Relaxed structures: P-3m1 Mg3Sb2(10-11) on Pnma SnSe(100)

2 cells of Mg3Sb2(10-11) on 4 of SnSe(100), with [1-210] along [001]; the film is strained by +1.1% and +0.1% in the plane and −0.6% along its normal. The learned potential PET-MAD placed the film on the substrate, for up to three pairs of terminations. DFT then relaxed up to 6 Å on each side of the interface, with the rest of the substrate held and the rest of the film rigid, and the same atoms of each slab alone.

The interface (42 Mg, 28 Sb, 32 Se and 32 Sn atoms), relaxed in r2SCAN+rVV10:
134
Lattice="0 4.6081 0 -16.4488 0 0 0 0 60.48" pbc="T T F"
Sn -13.381 4.126 7.662
Sn -9.268 4.126 7.662
Sn -5.156 4.126 7.662
Sn -1.044 4.126 7.662
Se -15.437 2.27 7.967
Se -11.324 2.27 7.967
Se -7.212 2.27 7.967
Se -3.1 2.27 7.967
Se -13.382 4.575 10.364
Se -9.27 4.575 10.364
Se -5.158 4.575 10.364
Se -1.046 4.575 10.364
Sn -15.439 1.81 10.666
Sn -11.327 1.81 10.666
Sn -7.215 1.81 10.666
Sn -3.103 1.81 10.666
Sn -13.365 2.869 13.426
Sn -9.252 2.869 13.426
Sn -5.14 2.869 13.426
Sn -1.028 2.869 13.426
Se -15.421 0.089 13.761
Se -11.309 0.089 13.761
Se -7.196 0.089 13.761
Se -3.084 0.089 13.761
Se -13.365 2.393 16.151
Se -9.252 2.393 16.151
Se -5.14 2.393 16.151
Se -1.028 2.393 16.151
Sn -15.421 0.565 16.486
Sn -11.309 0.565 16.486
Sn -7.196 0.565 16.486
Sn -3.084 0.565 16.486
Sn -13.365 4.043 19.169
Sn -9.252 4.043 19.169
Sn -5.14 4.043 19.169
Sn -1.028 4.043 19.169
Se -15.421 2.216 19.504
Se -11.309 2.216 19.504
Se -7.196 2.216 19.504
Se -3.084 2.216 19.504
Se -13.365 4.519 21.894
Se -9.252 4.519 21.894
Se -5.14 4.519 21.894
Se -1.028 4.519 21.894
Sn -15.421 1.739 22.229
Sn -11.309 1.739 22.229
Sn -7.196 1.739 22.229
Sn -3.084 1.739 22.229
Sn -1.013 2.964 24.86
Sn -13.392 2.919 24.973
Sn -5.151 2.867 24.995
Sn -9.244 2.974 24.951
Se -3.09 0.109 25.086
Se -7.17 0.146 25.249
Se -11.317 0.172 25.178
Se -15.435 0.144 25.356
Se -13.37 2.482 27.717
Se -5.114 2.436 27.807
Se -1.073 2.351 27.756
Se -9.217 2.49 27.75
Sn -3.156 0.381 27.875
Sn -11.346 0.68 27.905
Sn -7.126 0.536 28.001
Sn -15.388 0.588 28.129
Mg -9.655 3.839 30.184
Mg -1.391 2.295 30.376
Sb -11.188 1.637 31.114
Sb -2.929 4.574 31.082
Sb -7.091 4.068 31.532
Mg -5.017 2.02 31.598
Sb -15.267 2.153 31.589
Mg -13.117 4.089 31.687
Mg -8.544 1.734 32.401
Mg -0.262 4.482 32.427
Mg -11.5 1.925 33.893
Mg -3.275 4.293 33.866
Sb -4.806 1.988 34.531
Sb -13.021 4.237 34.568
Mg -15.145 2.017 34.73
Mg -6.924 4.208 34.727
Sb -8.932 1.934 35.228
Sb -0.717 4.278 35.236
Mg -2.209 1.952 35.916
Mg -10.434 4.256 35.916
Mg -5.174 1.972 37.316
Mg -13.398 4.276 37.316
Sb -14.906 1.983 37.966
Sb -6.682 4.287 37.966
Mg -8.753 1.96 38.338
Mg -0.528 4.263 38.338
Sb -2.598 1.94 38.71
Sb -10.822 4.244 38.71
Mg -12.334 1.952 39.359
Mg -4.11 4.256 39.359
Mg -15.299 1.972 40.759
Mg -7.074 4.276 40.759
Sb -8.582 1.983 41.408
Sb -0.358 4.287 41.408
Mg -2.429 1.96 41.78
Mg -10.653 4.263 41.78
Sb -12.722 1.94 42.152
Sb -4.498 4.244 42.152
Mg -6.01 1.952 42.801
Mg -14.234 4.256 42.801
Mg -8.974 1.972 44.201
Mg -0.75 4.276 44.201
Sb -2.258 1.983 44.851
Sb -10.482 4.287 44.851
Mg -12.553 1.96 45.222
Mg -4.329 4.263 45.222
Sb -6.398 1.94 45.594
Sb -14.622 4.244 45.594
Mg -16.134 1.952 46.243
Mg -7.91 4.256 46.243
Mg -2.65 1.972 47.643
Mg -10.874 4.276 47.643
Sb -12.382 1.983 48.293
Sb -4.158 4.287 48.293
Mg -6.168 1.965 48.777
Mg -14.393 4.269 48.777
Sb -0.078 1.965 49.002
Sb -8.302 4.269 49.002
Mg -9.831 1.968 49.718
Mg -1.607 4.272 49.718
Mg -12.803 1.964 51.073
Mg -4.579 4.268 51.073
Mg -16.264 1.961 51.857
Sb -6.045 1.966 51.887
Sb -14.27 4.27 51.887
Mg -8.04 4.265 51.857
Sb -10.111 1.959 52.546
Sb -1.886 4.263 52.546
Mg -3.401 1.96 52.879
Mg -11.625 4.264 52.879

The strained slab of P-3m1 Mg3Sb2(10-11) alone (42 Mg and 28 Sb atoms), relaxed in r2SCAN+rVV10:
70
Lattice="0 4.6081 0 -16.4488 0 0 0 0 35.84" pbc="T T F"
Mg -1.492 1.974 6.796
Mg -9.716 4.278 6.796
Sb -11.232 1.974 7.137
Sb -3.008 4.278 7.137
Sb -15.296 1.972 7.776
Mg -5.077 1.968 7.836
Mg -13.302 4.272 7.836
Sb -7.072 4.276 7.776
Mg -8.528 1.973 8.618
Mg -0.303 4.277 8.618
Mg -11.502 1.972 9.967
Mg -3.278 4.276 9.967
Sb -4.797 1.973 10.691
Sb -13.021 4.277 10.691
Mg -15.16 1.972 10.903
Mg -6.935 4.276 10.903
Sb -8.959 1.969 11.401
Sb -0.735 4.273 11.401
Mg -2.231 1.967 12.047
Mg -10.456 4.271 12.047
Mg -5.196 1.987 13.447
Mg -13.42 4.291 13.447
Sb -14.928 1.998 14.097
Sb -6.704 4.303 14.097
Mg -8.775 1.975 14.469
Mg -0.55 4.279 14.469
Sb -2.619 1.955 14.841
Sb -10.844 4.259 14.841
Mg -12.356 1.967 15.489
Mg -4.131 4.271 15.489
Mg -15.32 1.987 16.89
Mg -7.096 4.291 16.89
Sb -8.604 1.998 17.539
Sb -0.38 4.303 17.539
Mg -2.45 1.975 17.911
Mg -10.675 4.279 17.911
Sb -12.744 1.955 18.283
Sb -4.519 4.259 18.283
Mg -6.031 1.967 18.932
Mg -14.256 4.271 18.932
Mg -8.996 1.987 20.332
Mg -0.771 4.291 20.332
Sb -2.28 1.998 20.982
Sb -10.504 4.303 20.982
Mg -12.575 1.975 21.353
Mg -4.35 4.279 21.353
Sb -6.419 1.955 21.725
Sb -14.644 4.259 21.725
Mg -16.156 1.967 22.374
Mg -7.931 4.271 22.374
Mg -2.672 1.987 23.774
Mg -10.896 4.291 23.774
Sb -12.404 1.998 24.424
Sb -4.18 4.303 24.424
Mg -6.19 1.98 24.908
Mg -14.414 4.284 24.908
Sb -0.1 1.981 25.133
Sb -8.324 4.285 25.133
Mg -9.853 1.984 25.849
Mg -1.629 4.288 25.849
Mg -12.825 1.979 27.204
Mg -4.6 4.283 27.204
Mg -16.286 1.976 27.988
Sb -6.067 1.981 28.018
Sb -14.292 4.285 28.018
Mg -8.061 4.28 27.988
Sb -10.132 1.974 28.676
Sb -1.908 4.278 28.676
Mg -3.423 1.976 29.01
Mg -11.647 4.28 29.01
